Relaxed structures from a DFT study of Ru substituting for Al at the metastable form of the coincidence interface of RuAl(110) with O-terminated α-quartz SiO2(0001)

They can include metastable forms and reference structures, such as a clean host or a free molecule. Learned potentials proposed many of the starting structures, and made any amorphous part.

A periodic cell (Al65O72Ru67Si30, net moment 1.1 μB), relaxed in r2SCAN with the first 38 atoms held:
234
Lattice="0 8.4365 0 -14.9137 0 0 -0.3775 -0.368 24.6038" pbc="T T T"
Si -12.149 1.539 21.187
Si -7.109 1.477 21.15
Si -4.589 5.694 21.161
Si -9.642 5.775 21.164
Si -2.191 1.655 21.312
Si -14.53 5.957 21.252
O -5.841 2.028 22.003
O -3.254 6.054 22.018
O -13.243 0.809 22.143
O -10.845 1.827 22.109
O -10.687 4.999 22.146
O -5.65 5.104 22.238
O -13.221 6.101 22.187
O -8.434 6.204 22.179
O -8.008 0.705 22.294
O -0.905 1.721 22.322
O -3.345 1.263 22.426
O -0.666 5.483 22.448
Al -5.066 1.272 23.49
Al -14.29 1.354 23.508
Al -2.251 5.518 23.451
Ru -9.938 3.483 23.61
Ru -6.444 3.463 23.625
Al -11.145 5.762 23.739
Ru -9.379 7.643 23.668
Ru -12.75 7.711 23.694
Ru -3.587 7.673 23.72
Al -10.987 1.09 23.755
Al -8.199 1.656 23.828
Ru -0.695 3.489 23.822
Al -8.128 5.328 23.751
Al -14.022 5.457 23.793
Ru -6.732 7.784 23.785
Al -2.129 1.328 23.922
Ru -3.637 3.45 23.909
Al -5.231 5.747 23.873
Ru -0.716 7.587 23.914
Ru -12.616 3.34 23.998
Ru -6.236 1.716 1.111
Ru -12.245 1.82 1.06
Ru -3.234 5.907 1.116
Ru -9.242 5.958 1.144
Ru -9.255 1.726 1.189
Ru -0.244 1.701 1.208
Ru -3.333 1.761 1.192
Al -7.76 3.843 1.169
Ru -12.215 5.905 1.173
Ru -6.295 5.965 1.185
Ru -0.338 6.008 1.154
Al -10.738 8.05 1.159
Al -4.75 8.054 1.203
Al -1.734 3.817 1.306
Al -13.83 3.888 1.346
Al -10.62 3.867 1.326
Al -4.842 3.867 1.259
Al -13.651 8.059 1.264
Al -7.773 8.066 1.262
Al -1.851 8.104 1.287
Al -13.683 1.732 3.334
Al -10.759 1.742 3.31
Al -7.724 1.713 3.295
Al -4.8 1.746 3.317
Al -1.789 1.724 3.311
Ru -12.222 3.847 3.348
Ru -3.278 3.835 3.325
Ru -6.293 3.855 3.311
Al -10.718 5.943 3.31
Al -4.74 5.943 3.269
Al -13.726 5.954 3.326
Al -7.786 5.974 3.3
Al -1.785 5.957 3.319
Ru -12.209 8.054 3.301
Ru -9.264 8.072 3.304
Ru -6.244 8.054 3.317
Ru -3.296 8.064 3.316
Ru -0.281 8.061 3.328
Ru -9.209 3.827 3.354
Ru -0.303 3.836 3.397
Ru -6.25 1.744 5.448
Ru -3.285 1.739 5.425
Ru -0.285 1.722 5.436
Ru -9.242 1.751 5.431
Al -4.76 3.847 5.391
Ru -9.245 5.929 5.438
Ru -6.252 5.952 5.379
Ru -3.262 5.953 5.412
Al -13.712 8.048 5.441
Al -10.731 8.058 5.4
Al -7.766 8.065 5.401
Al -4.737 8.066 5.418
Al -1.795 8.067 5.406
Ru -12.227 1.708 5.465
Al -13.682 3.84 5.479
Al -10.764 3.833 5.454
Al -7.732 3.841 5.462
Al -1.801 3.838 5.471
Ru -12.218 5.956 5.45
Ru -0.303 5.956 5.455
Al -4.751 5.976 7.431
Al -10.748 1.735 7.544
Al -7.733 1.72 7.521
Al -1.804 1.754 7.487
Ru -3.331 3.844 7.54
Al -13.731 5.922 7.526
Al -10.727 5.928 7.535
Al -7.697 5.97 7.47
Ru -9.299 8.049 7.511
Ru -6.204 8.081 7.476
Ru -3.218 8.067 7.548
Al -13.732 1.736 7.555
Al -4.73 1.725 7.601
Ru -9.205 3.832 7.596
Ru -6.222 3.832 7.571
Ru -0.289 3.833 7.563
Al -1.796 5.937 7.586
Ru -12.251 8.04 7.598
Ru -0.306 8.052 7.581
Ru -12.204 3.832 7.657
Al -7.738 8.046 9.345
Al -1.844 3.949 9.489
Ru -7.682 3.944 9.628
Ru -6.114 6.004 9.642
Al -4.697 8.157 9.6
Ru -9.259 1.672 9.666
Ru -0.407 1.736 9.734
Al -13.789 3.781 9.679
Al -10.522 3.799 9.748
Al -4.782 3.784 9.729
Ru -12.229 5.872 9.743
Ru -9.164 5.974 9.706
Ru -3.413 5.966 9.687
Ru -13.744 8.029 9.685
Al -10.853 8.03 9.687
Al -1.775 7.972 9.704
Ru -12.257 1.703 9.796
Ru -6.275 1.716 9.786
Ru -3.13 1.763 9.823
Ru -0.243 5.914 9.809
Ru -6.834 8.257 11.532
Ru -12.123 3.686 11.65
Ru -10.687 5.859 11.614
Ru -9.144 8.019 11.582
Al -7.842 2.454 11.678
Al -1.91 5.702 11.71
Al -13.956 1.187 11.824
Al -4.623 1.618 11.819
Ru -10.73 1.773 11.792
Al -1.383 2.665 11.806
Al -7.179 5.687 11.879
Al -13.505 6.409 12.054
O -2.202 4.076 12.689
O -4.961 0.148 12.783
O -7.385 4.156 12.756
O -14.422 8.095 12.825
O -13.537 4.732 12.902
O -14.838 2.443 13.037
O -10.302 0.258 13.097
O -8.97 2.399 13.111
O -4.492 2.81 13.075
O -12.037 6.743 13.115
O -1.766 6.741 13.088
O -6.689 6.734 13.264
Si -3.408 3.702 13.802
Si -0.786 7.735 13.842
Si -14.012 3.578 13.941
Si -8.351 3.614 13.972
Si -5.826 7.91 13.983
Si -11.228 7.77 14.053
O -1.635 0.572 14.394
O -4.103 5.002 14.438
O -9.433 4.68 14.512
O -6.829 0.565 14.643
O -12.268 0.285 14.833
O -12.824 2.836 14.792
O -2.644 2.913 14.986
O -14.927 4.375 15.006
O -15 7.04 15.126
O -10.236 7.068 15.125
O -7.445 3.096 15.2
O -4.898 7.353 15.177
Si -2.049 1.563 15.613
Si -12.249 1.624 15.725
Si -9.587 5.734 15.746
Si -4.419 5.918 15.728
Si -7.027 1.654 15.81
Si -14.601 5.693 15.895
O -10.743 1.893 16.269
O -13.036 5.779 16.286
O -8.126 5.973 16.386
O -0.727 1.933 16.455
O -3.137 0.948 16.64
O -5.642 1.849 16.607
O -3.05 6.122 16.557
O -5.576 5.288 16.681
O -8.22 1.162 16.775
O -10.574 5.167 16.899
O -13.179 1.345 17.014
O -0.538 5.556 17.247
Si -9.675 1.433 17.416
Si -6.995 5.488 17.446
Si -4.465 1.236 17.517
Si -12.034 5.48 17.522
Si -14.655 1.482 17.64
Si -2.066 5.645 17.733
O -10.097 0.044 18.13
O -4.915 -0.164 18.172
O -7.427 4.103 18.173
O -2.495 4.182 18.237
O -15.178 0.088 18.267
O -12.558 4.183 18.327
O -9.578 2.617 18.512
O -11.996 6.739 18.537
O -6.885 6.629 18.588
O -4.193 2.278 18.727
O -14.614 2.592 18.814
O -2.099 6.713 18.946
Si -8.505 3.563 19.266
Si -5.931 7.714 19.297
Si -11.041 7.826 19.268
Si -3.427 3.531 19.37
Si -13.568 3.639 19.463
Si -1.123 7.882 19.472
O -6.796 0.479 19.922
O -11.913 0.581 19.91
O -4.434 4.641 19.942
O -9.246 4.825 19.926
O -14.425 4.846 20.103
O -2.064 0.55 20.166
O -7.822 2.749 20.469
O -10.222 7.119 20.463
O -5.102 7.071 20.508
O -12.735 2.944 20.647
O -2.504 3.065 20.623
O -15.021 7.333 20.596

A periodic cell (Al65O72Ru67Si30, net moment 0.8 μB), relaxed in r2SCAN with the first 38 atoms held:
234
Lattice="0 8.4365 0 -14.9137 0 0 -0.3775 -0.368 24.6038" pbc="T T T"
Si -12.149 1.539 21.187
Si -7.109 1.477 21.15
Si -4.589 5.694 21.161
Si -9.642 5.775 21.164
Si -2.191 1.655 21.312
Si -14.53 5.957 21.252
O -5.841 2.028 22.003
O -3.254 6.054 22.018
O -13.243 0.809 22.143
O -10.845 1.827 22.109
O -10.687 4.999 22.146
O -5.65 5.104 22.238
O -13.221 6.101 22.187
O -8.434 6.204 22.179
O -8.008 0.705 22.294
O -0.905 1.721 22.322
O -3.345 1.263 22.426
O -0.666 5.483 22.448
Al -5.066 1.272 23.49
Al -14.29 1.354 23.508
Al -2.251 5.518 23.451
Ru -9.938 3.483 23.61
Ru -6.444 3.463 23.625
Al -11.145 5.762 23.739
Ru -9.379 7.643 23.668
Ru -12.75 7.711 23.694
Ru -3.587 7.673 23.72
Al -10.987 1.09 23.755
Al -8.199 1.656 23.828
Ru -0.695 3.489 23.822
Al -8.128 5.328 23.751
Al -14.022 5.457 23.793
Ru -6.732 7.784 23.785
Al -2.129 1.328 23.922
Ru -3.637 3.45 23.909
Al -5.231 5.747 23.873
Ru -0.716 7.587 23.914
Ru -12.616 3.34 23.998
Ru -6.236 1.714 1.112
Ru -12.247 1.821 1.059
Ru -3.236 5.906 1.116
Ru -9.243 5.957 1.143
Ru -9.256 1.727 1.189
Ru -0.245 1.702 1.208
Ru -3.337 1.761 1.19
Al -7.759 3.843 1.169
Ru -12.216 5.907 1.172
Ru -6.297 5.967 1.185
Ru -0.34 6.007 1.154
Al -10.74 8.05 1.161
Al -4.748 8.052 1.206
Al -1.735 3.817 1.307
Al -13.831 3.889 1.343
Al -10.621 3.867 1.323
Al -4.849 3.867 1.258
Al -13.654 8.059 1.265
Al -7.779 8.066 1.262
Al -1.853 8.104 1.287
Al -13.688 1.73 3.333
Al -10.76 1.742 3.308
Al -7.729 1.713 3.297
Al -4.802 1.743 3.32
Al -1.795 1.728 3.311
Ru -12.225 3.847 3.339
Ru -9.21 3.827 3.35
Ru -3.289 3.835 3.318
Ru -6.295 3.854 3.317
Al -10.72 5.942 3.308
Al -4.744 5.946 3.27
Al -13.731 5.957 3.32
Al -7.789 5.973 3.301
Al -1.79 5.954 3.316
Ru -12.213 8.054 3.308
Ru -9.269 8.072 3.307
Ru -6.249 8.054 3.313
Ru -3.292 8.065 3.323
Ru -0.289 8.062 3.338
Ru -0.305 3.835 3.388
Ru -9.249 1.744 5.434
Ru -6.255 1.747 5.45
Ru -3.288 1.726 5.431
Ru -0.292 1.739 5.435
Al -10.754 3.831 5.445
Al -4.757 3.843 5.401
Al -1.833 3.835 5.444
Ru -12.225 5.934 5.44
Ru -9.251 5.932 5.438
Ru -6.258 5.945 5.381
Ru -0.306 5.933 5.446
Ru -3.266 5.959 5.411
Al -13.718 8.048 5.448
Al -10.749 8.055 5.412
Al -7.762 8.063 5.396
Al -4.752 8.063 5.412
Al -1.779 8.063 5.438
Ru -12.229 1.728 5.455
Al -13.68 3.837 5.472
Al -7.748 3.839 5.469
Al -4.757 5.962 7.433
Al -10.754 1.728 7.545
Al -7.741 1.724 7.526
Al -1.803 1.733 7.503
Ru -3.313 3.842 7.545
Ru -0.293 3.835 7.522
Al -10.739 5.932 7.53
Al -13.729 5.954 7.528
Al -7.705 5.961 7.473
Ru -9.276 8.047 7.5
Ru -6.209 8.079 7.479
Ru -3.256 8.064 7.545
Al -13.732 1.7 7.552
Al -4.738 1.736 7.602
Ru -9.237 3.833 7.611
Ru -6.236 3.831 7.572
Al -1.803 5.951 7.585
Ru -12.225 8.037 7.552
Ru -0.327 8.042 7.584
Ru -12.264 3.829 7.704
Al -7.743 8.035 9.346
Al -1.791 3.94 9.486
Ru -7.698 3.933 9.639
Ru -6.124 5.997 9.639
Al -13.714 8.034 9.561
Al -10.81 8.039 9.642
Al -4.697 8.146 9.609
Ru -9.265 1.677 9.677
Ru -0.355 1.71 9.748
Al -4.802 3.782 9.72
Ru -12.211 5.921 9.743
Ru -3.412 5.944 9.69
Ru -9.186 5.965 9.707
Al -1.844 7.982 9.684
Ru -12.234 1.668 9.757
Ru -6.277 1.709 9.787
Ru -3.137 1.778 9.821
Ru -13.825 3.79 9.774
Al -10.578 3.797 9.767
Ru -0.221 5.932 9.812
Ru -6.844 -0.153 11.532
Ru -10.673 5.883 11.645
Ru -9.138 8.01 11.584
Al -7.859 2.441 11.691
Ru -12.161 3.626 11.652
Al -1.876 5.715 11.706
Al -4.606 1.615 11.826
Ru -10.752 1.712 11.81
Al -1.37 2.65 11.809
Al -13.86 1.306 11.862
Al -7.151 5.68 11.886
Al -13.485 6.352 12.062
O -2.188 4.086 12.673
O -4.957 0.145 12.785
O -7.384 4.152 12.765
O -14.376 8.14 12.762
O -13.508 4.727 12.944
O -10.281 0.235 13.122
O -9.006 2.419 13.11
O -14.85 2.46 13.074
O -4.477 2.813 13.076
O -12.034 6.744 13.133
O -1.708 6.757 13.075
O -6.695 6.74 13.267
Si -3.389 3.712 13.791
Si -0.724 7.771 13.8
Si -14.013 3.585 13.975
Si -8.367 3.621 13.973
Si -5.829 7.914 13.983
Si -11.231 7.769 14.076
O -1.599 0.585 14.374
O -4.086 5.012 14.428
O -9.441 4.699 14.507
O -6.828 0.573 14.641
O -12.27 0.3 14.836
O -12.838 2.847 14.843
O -2.619 2.923 14.972
O -14.931 4.402 15.022
O -14.927 7.075 15.082
O -7.47 3.094 15.206
O -10.253 7.072 15.163
O -4.905 7.353 15.179
Si -2.031 1.567 15.595
Si -12.249 1.625 15.748
Si -4.418 5.918 15.722
Si -7.03 1.657 15.812
Si -9.589 5.734 15.758
Si -14.583 5.731 15.885
O -10.74 1.89 16.282
O -13.021 5.79 16.29
O -8.124 5.971 16.388
O -0.717 1.931 16.453
O -3.135 0.952 16.608
O -5.643 1.856 16.604
O -3.057 6.127 16.558
O -5.575 5.277 16.668
O -8.216 1.153 16.781
O -10.566 5.153 16.912
O -13.172 1.327 17.039
O -0.535 5.626 17.232
Si -9.668 1.429 17.424
Si -6.987 5.488 17.443
Si -4.453 1.245 17.501
Si -12.028 5.476 17.528
Si -14.654 1.48 17.646
Si -2.061 5.665 17.728
O -10.091 0.041 18.138
O -4.899 -0.148 18.174
O -7.42 4.108 18.179
O -2.462 4.196 18.241
O -15.184 0.089 18.272
O -12.562 4.179 18.325
O -9.569 2.615 18.517
O -11.989 6.731 18.548
O -6.867 6.637 18.574
O -4.167 2.295 18.701
O -14.619 2.593 18.817
O -2.109 6.721 18.951
Si -8.5 3.566 19.268
Si -5.919 7.722 19.292
Si -11.039 7.825 19.273
Si -3.407 3.542 19.363
Si -13.57 3.638 19.464
Si -1.128 7.883 19.477
O -6.791 0.482 19.92
O -11.913 0.581 19.91
O -4.422 4.645 19.938
O -9.246 4.828 19.924
O -14.425 4.847 20.102
O -2.069 0.55 20.169
O -7.82 2.752 20.474
O -10.22 7.123 20.472
O -5.101 7.071 20.507
O -12.736 2.944 20.647
O -2.498 3.066 20.621
O -15.024 7.333 20.599

A periodic cell (Al65O72Ru67Si30, net moment 9.6 μB), relaxed in r2SCAN with the first 38 atoms held:
234
Lattice="0 8.4365 0 -14.9137 0 0 -0.3775 -0.368 24.6038" pbc="T T T"
Si -12.149 1.539 21.187
Si -7.109 1.477 21.15
Si -4.589 5.694 21.161
Si -9.642 5.775 21.164
Si -2.191 1.655 21.312
Si -14.53 5.957 21.252
O -5.841 2.028 22.003
O -3.254 6.054 22.018
O -13.243 0.809 22.143
O -10.845 1.827 22.109
O -10.687 4.999 22.146
O -5.65 5.104 22.238
O -13.221 6.101 22.187
O -8.434 6.204 22.179
O -8.008 0.705 22.294
O -0.905 1.721 22.322
O -3.345 1.263 22.426
O -0.666 5.483 22.448
Al -5.066 1.272 23.49
Al -14.29 1.354 23.508
Al -2.251 5.518 23.451
Ru -9.938 3.483 23.61
Ru -6.444 3.463 23.625
Al -11.145 5.762 23.739
Ru -9.379 7.643 23.668
Ru -12.75 7.711 23.694
Ru -3.587 7.673 23.72
Al -10.987 1.09 23.755
Al -8.199 1.656 23.828
Ru -0.695 3.489 23.822
Al -8.128 5.328 23.751
Al -14.022 5.457 23.793
Ru -6.732 7.784 23.785
Al -2.129 1.328 23.922
Ru -3.637 3.45 23.909
Al -5.231 5.747 23.873
Ru -0.716 7.587 23.914
Ru -12.616 3.34 23.998
Ru -6.234 1.714 1.111
Ru -12.246 1.819 1.059
Ru -3.237 5.908 1.116
Ru -9.241 5.956 1.143
Ru -9.254 1.726 1.188
Ru -0.246 1.7 1.209
Ru -3.335 1.759 1.193
Al -7.755 3.842 1.168
Ru -12.214 5.904 1.169
Ru -6.296 5.965 1.185
Ru -0.34 6.008 1.151
Al -10.736 8.05 1.156
Al -4.748 8.052 1.208
Al -1.737 3.816 1.306
Al -13.833 3.887 1.343
Al -10.618 3.866 1.32
Al -4.842 3.866 1.263
Al -13.652 8.06 1.264
Al -7.777 8.065 1.261
Al -1.853 8.104 1.287
Al -13.69 1.73 3.335
Al -10.757 1.743 3.305
Al -7.725 1.714 3.298
Al -4.797 1.743 3.325
Al -1.791 1.726 3.32
Ru -12.223 3.847 3.335
Ru -9.207 3.827 3.348
Ru -3.279 3.834 3.331
Ru -6.292 3.853 3.316
Al -10.715 5.943 3.303
Al -4.743 5.946 3.271
Al -13.726 5.958 3.31
Al -7.786 5.974 3.3
Al -1.793 5.957 3.311
Ru -12.203 8.056 3.298
Ru -9.266 8.073 3.31
Ru -6.252 8.056 3.311
Ru -3.29 8.065 3.322
Ru -0.288 8.061 3.33
Ru -0.306 3.838 3.393
Ru -12.221 1.724 5.448
Ru -9.247 1.745 5.435
Ru -0.29 1.723 5.446
Al -10.754 3.835 5.442
Al -4.755 3.844 5.401
Ru -12.218 5.943 5.422
Ru -9.247 5.935 5.438
Ru -6.257 5.945 5.38
Ru -3.26 5.967 5.418
Ru -0.303 5.955 5.43
Al -13.698 8.052 5.419
Al -10.75 8.056 5.419
Al -7.754 8.065 5.405
Al -4.764 8.064 5.394
Al -1.784 8.067 5.438
Ru -6.253 1.749 5.451
Ru -3.284 1.72 5.45
Al -13.682 3.837 5.466
Al -7.743 3.84 5.464
Al -1.808 3.833 5.47
Al -4.768 5.957 7.421
Al -13.718 1.728 7.544
Al -7.734 1.72 7.527
Al -1.793 1.758 7.535
Ru -0.271 3.84 7.545
Al -13.724 5.938 7.488
Al -10.742 5.943 7.535
Al -7.698 5.972 7.473
Ru -9.279 8.049 7.505
Ru -6.182 8.082 7.491
Al -10.761 1.724 7.554
Al -4.744 1.744 7.604
Ru -12.199 3.84 7.624
Ru -9.219 3.835 7.602
Ru -6.238 3.834 7.572
Ru -3.321 3.847 7.556
Al -1.782 5.93 7.566
Ru -12.253 8.039 7.561
Ru -0.333 8.046 7.584
Ru -3.237 8.063 7.593
Al -7.746 8.054 9.347
Al -1.784 3.915 9.484
Ru -7.704 3.941 9.631
Ru -3.403 5.938 9.647
Al -10.842 8.038 9.642
Al -13.75 8.054 9.575
Ru -9.268 1.685 9.673
Ru -0.335 1.733 9.749
Al -13.739 3.778 9.663
Al -10.592 3.806 9.737
Al -4.835 3.803 9.737
Ru -9.179 5.971 9.7
Ru -6.125 6.013 9.654
Ru -1.815 8.027 9.73
Al -4.684 8.141 9.669
Ru -12.267 1.692 9.806
Ru -6.278 1.714 9.8
Ru -3.191 1.793 9.833
Ru -12.303 5.909 9.751
Ru -0.232 5.927 9.787
Ru -6.844 -0.171 11.537
Ru -10.704 5.856 11.593
Ru -9.152 8.001 11.575
Al -7.861 2.449 11.687
Ru -12.132 3.674 11.688
Al -1.907 5.697 11.688
Ru -10.758 1.742 11.795
Al -1.457 2.592 11.79
Al -13.943 1.279 11.869
Al -4.624 1.63 11.852
Al -7.195 5.692 11.889
Al -13.487 6.352 12.099
O -2.217 4.07 12.662
O -4.971 0.148 12.794
O -7.41 4.157 12.755
O -14.389 8.099 12.776
O -13.563 4.711 12.937
O -10.31 0.234 13.09
O -14.876 2.435 13.081
O -8.979 2.387 13.126
O -4.519 2.823 13.108
O -1.724 6.732 13.062
O -12.034 6.712 13.15
O -6.698 6.732 13.276
Si -3.404 3.709 13.799
Si -0.75 7.739 13.808
Si -14.047 3.563 13.978
Si -8.363 3.609 13.978
Si -5.836 7.908 13.992
Si -11.226 7.758 14.067
O -1.621 0.557 14.374
O -4.074 5.016 14.445
O -9.444 4.674 14.523
O -6.836 0.565 14.65
O -12.264 0.284 14.835
O -12.851 2.83 14.825
O -2.622 2.905 14.963
O -14.947 4.379 15.041
O -14.956 7.047 15.09
O -10.229 7.071 15.143
O -7.447 3.098 15.203
O -4.906 7.354 15.186
Si -2.04 1.551 15.593
Si -12.253 1.617 15.739
Si -4.415 5.922 15.735
Si -7.029 1.657 15.815
Si -9.584 5.73 15.755
Si -14.594 5.71 15.897
O -10.748 1.893 16.277
O -13.029 5.781 16.29
O -0.719 1.913 16.442
O -8.12 5.968 16.388
O -3.138 0.947 16.615
O -5.645 1.852 16.613
O -3.055 6.138 16.571
O -5.571 5.279 16.68
O -8.223 1.164 16.779
O -10.569 5.167 16.912
O -13.176 1.321 17.031
O -0.536 5.612 17.25
Si -9.676 1.433 17.421
Si -6.988 5.485 17.447
Si -4.456 1.238 17.508
Si -12.032 5.479 17.528
Si -14.657 1.474 17.64
Si -2.064 5.661 17.74
O -10.096 0.043 18.134
O -4.903 -0.157 18.175
O -7.422 4.103 18.179
O -2.474 4.19 18.238
O -15.187 0.086 18.273
O -12.56 4.181 18.328
O -9.577 2.618 18.516
O -11.998 6.736 18.545
O -6.874 6.632 18.582
O -4.171 2.284 18.712
O -14.621 2.595 18.805
O -2.107 6.713 18.965
Si -8.504 3.564 19.268
Si -5.923 7.718 19.294
Si -11.042 7.825 19.271
Si -3.414 3.536 19.366
Si -13.573 3.637 19.461
Si -1.127 7.881 19.481
O -6.792 0.481 19.921
O -11.913 0.582 19.91
O -4.426 4.642 19.94
O -9.245 4.827 19.926
O -14.428 4.846 20.102
O -2.069 0.55 20.169
O -7.823 2.749 20.472
O -10.221 7.12 20.466
O -5.101 7.071 20.509
O -12.742 2.941 20.645
O -2.498 3.066 20.622
O -15.02 7.335 20.601

A slab (Al65O72Ru67Si30, net moment 4.6 μB), relaxed in r2SCAN with the first 38 atoms held:
234
Lattice="0 8.4365 0 -14.9137 0 0 0 0 36.83" pbc="T T F"
Si -7.109 1.477 15.143
Si -12.149 1.539 15.18
Si -4.589 5.694 15.153
Si -9.642 5.775 15.157
Si -14.53 5.957 15.245
Si -2.191 1.655 15.305
O -5.841 2.028 15.995
O -3.254 6.054 16.011
O -13.243 0.809 16.136
O -10.845 1.827 16.102
O -10.687 4.999 16.139
O -5.65 5.104 16.231
O -13.221 6.101 16.18
O -8.434 6.204 16.172
O -8.008 0.705 16.287
O -0.905 1.721 16.315
O -3.345 1.263 16.419
O -0.666 5.483 16.441
Al -2.251 5.518 17.443
Al -5.066 1.272 17.483
Al -14.29 1.354 17.501
Ru -9.938 3.483 17.603
Ru -6.444 3.463 17.618
Al -10.987 1.09 17.748
Al -8.128 5.328 17.744
Al -11.145 5.762 17.732
Ru -9.379 7.643 17.661
Ru -12.75 7.711 17.687
Ru -3.587 7.673 17.713
Al -8.199 1.656 17.82
Ru -0.695 3.489 17.815
Al -14.022 5.457 17.786
Ru -6.732 7.784 17.778
Al -2.129 1.328 17.915
Ru -3.637 3.45 17.902
Al -5.231 5.747 17.865
Ru -0.716 7.587 17.907
Ru -12.616 3.34 17.99
O -3.821 2.892 6.539
O -10.696 7.764 6.499
O -8.73 2.83 6.587
O -1.264 7.032 6.573
O -6.33 7.068 6.593
O -13.5 3.031 6.667
O -4.758 2.113 7.599
O -12.021 5.124 7.564
O -2.284 6.342 7.617
O -9.629 2.01 7.651
O -7.225 6.28 7.683
O -12.546 6.459 7.764
Si -13.149 3.914 7.931
Si -11.302 7.564 7.981
Si -8.736 3.277 8.14
Si -3.821 3.35 8.089
Si -6.302 7.538 8.138
Si -1.307 7.548 8.105
O -1.893 0.548 8.483
O -12.093 0.377 8.633
O -4.467 4.713 8.588
O -6.962 0.453 8.654
O -9.454 4.585 8.673
O -14.401 4.665 8.665
O -12.458 2.996 9.101
O -7.485 2.982 9.123
O -2.606 3.001 9.09
O -10.189 7.081 9.074
O -5.051 7.221 9.111
O -0.148 7.215 9.167
Si -12.057 1.571 9.707
Si -2.03 1.615 9.683
Si -4.547 5.823 9.748
Si -6.997 1.593 9.787
Si -14.495 5.815 9.77
Si -9.589 5.758 9.759
O -10.559 1.694 10.328
O -0.614 1.909 10.382
O -8.134 6.031 10.435
O -5.543 1.826 10.461
O -13.072 6.062 10.488
O -3.117 6.085 10.458
O -3.046 1.03 10.809
O -8.038 1.141 10.942
O -13.062 1.203 10.948
O -5.605 5.308 10.86
O -0.61 5.371 10.948
O -10.582 5.279 10.955
Si -9.539 1.323 11.506
Si -4.47 1.254 11.524
Si -7.06 5.506 11.523
Si -14.528 1.446 11.557
Si -12.03 5.561 11.596
Si -2.06 5.598 11.58
O -4.973 8.287 12.148
O -7.489 4.095 12.196
O -2.527 4.18 12.2
O -9.949 8.375 12.235
O -0.192 0.1 12.255
O -12.524 4.219 12.346
O -9.568 2.526 12.596
O -4.301 2.311 12.748
O -14.515 2.57 12.732
O -6.953 6.622 12.694
O -11.962 6.725 12.718
O -2 6.704 12.778
Si -8.537 3.542 13.297
Si -3.448 3.535 13.341
Si -5.948 7.715 13.303
Si -10.984 7.83 13.34
Si -13.545 3.64 13.443
Si -1.098 7.883 13.409
O -6.798 0.495 13.923
O -11.863 0.619 13.9
O -4.43 4.652 13.942
O -9.295 4.821 13.919
O -14.431 4.823 14.111
O -2.047 0.528 14.164
O -7.825 2.78 14.526
O -5.09 7.087 14.512
O -2.517 3.05 14.593
O -10.2 7.173 14.586
O -0.129 7.316 14.581
O -12.749 2.947 14.666
Ru -6.612 1.346 19.705
Ru -12.629 1.455 19.654
Ru -3.616 5.538 19.719
Ru -9.62 5.59 19.741
Ru -0.626 1.335 19.805
Ru -9.635 1.36 19.78
Ru -3.714 1.394 19.788
Al -8.135 3.476 19.766
Ru -12.594 5.538 19.767
Ru -6.674 5.599 19.782
Ru -0.725 5.64 19.753
Al -11.116 7.683 19.755
Al -5.127 7.684 19.805
Al -14.214 3.522 19.94
Al -10.999 3.501 19.916
Al -5.221 3.501 19.858
Al -2.12 3.45 19.907
Al -14.035 7.691 19.859
Al -8.158 7.698 19.86
Al -2.234 7.737 19.885
Al -8.112 1.348 21.873
Al -14.084 1.367 21.925
Al -11.136 1.376 21.887
Al -5.171 1.374 21.911
Al -2.174 1.359 21.906
Ru -12.608 3.482 21.935
Ru -9.589 3.465 21.942
Ru -6.667 3.483 21.915
Ru -3.667 3.47 21.938
Al -14.118 5.591 21.901
Al -11.096 5.579 21.9
Al -8.157 5.605 21.901
Al -5.129 5.577 21.874
Al -2.182 5.591 21.927
Ru -12.593 7.691 21.898
Ru -9.646 7.702 21.907
Ru -6.629 7.688 21.913
Ru -3.676 7.695 21.924
Ru -0.673 7.694 21.931
Ru -0.693 3.474 21.992
Ru -12.612 1.368 24.014
Ru -9.626 1.39 24.008
Ru -6.641 1.367 24.01
Ru -3.658 1.366 24.027
Ru -0.689 1.37 24.035
Al -11.132 3.476 24.047
Al -5.155 3.47 24.041
Ru -12.617 5.578 24.003
Ru -9.621 5.558 24.032
Ru -6.631 5.577 24.002
Ru -3.671 5.584 24.031
Ru -0.687 5.579 24.035
Al -14.095 7.693 24.033
Al -11.127 7.69 24.012
Al -8.152 7.691 23.996
Al -5.138 7.695 24.016
Al -2.17 7.689 24.037
Al -14.08 3.472 24.084
Al -8.114 3.476 24.059
Al -2.191 3.476 24.087
Al -14.099 1.375 26.111
Al -11.145 1.355 26.058
Al -8.107 1.352 26.052
Al -5.15 1.377 26.127
Al -14.094 5.575 26.101
Al -11.153 5.593 26.053
Al -8.077 5.596 26.085
Al -5.17 5.569 26.134
Ru -9.653 7.689 26.12
Ru -6.613 7.694 26.084
Ru -3.663 7.698 26.138
Ru -0.683 7.693 26.148
Al -2.185 1.371 26.161
Ru -6.691 3.469 26.206
Ru -3.694 3.47 26.172
Ru -0.672 3.475 26.182
Al -2.198 5.578 26.162
Ru -12.619 7.694 26.16
Ru -12.532 3.473 26.255
Ru -9.607 3.482 26.281
Al -8.096 7.715 28.047
Ru -9.657 1.28 28.115
Ru -9.671 5.691 28.12
Ru -6.671 1.375 28.231
Al -14.138 3.476 28.248
Al -2.181 3.487 28.19
Al -14.086 7.7 28.205
Al -5.138 7.651 28.192
Al -2.214 7.686 28.179
Ru -0.651 1.331 28.321
Ru -12.568 1.44 28.274
Al -5.234 3.496 28.292
Ru -12.556 5.511 28.251
Ru -6.679 5.612 28.314
Ru -3.706 5.559 28.31
Ru -0.632 5.624 28.299
Al -11.286 7.704 28.315
Ru -3.707 1.389 28.376
Ru -8.197 3.481 28.431
Ru -10.849 3.48 28.563
Al -2.177 5.587 30.133
Al -5.267 0.949 30.226
Ru -10.981 1.4 30.248
Al -2.147 1.362 30.168
Al -8.236 1.517 30.192
Al -8.358 5.279 30.239
Ru -6.972 7.582 30.174
Ru -9.565 7.688 30.175
Al -14.066 1.542 30.283
Ru -12.594 3.493 30.322
Al -14.051 5.45 30.254
Ru -11.019 5.607 30.258
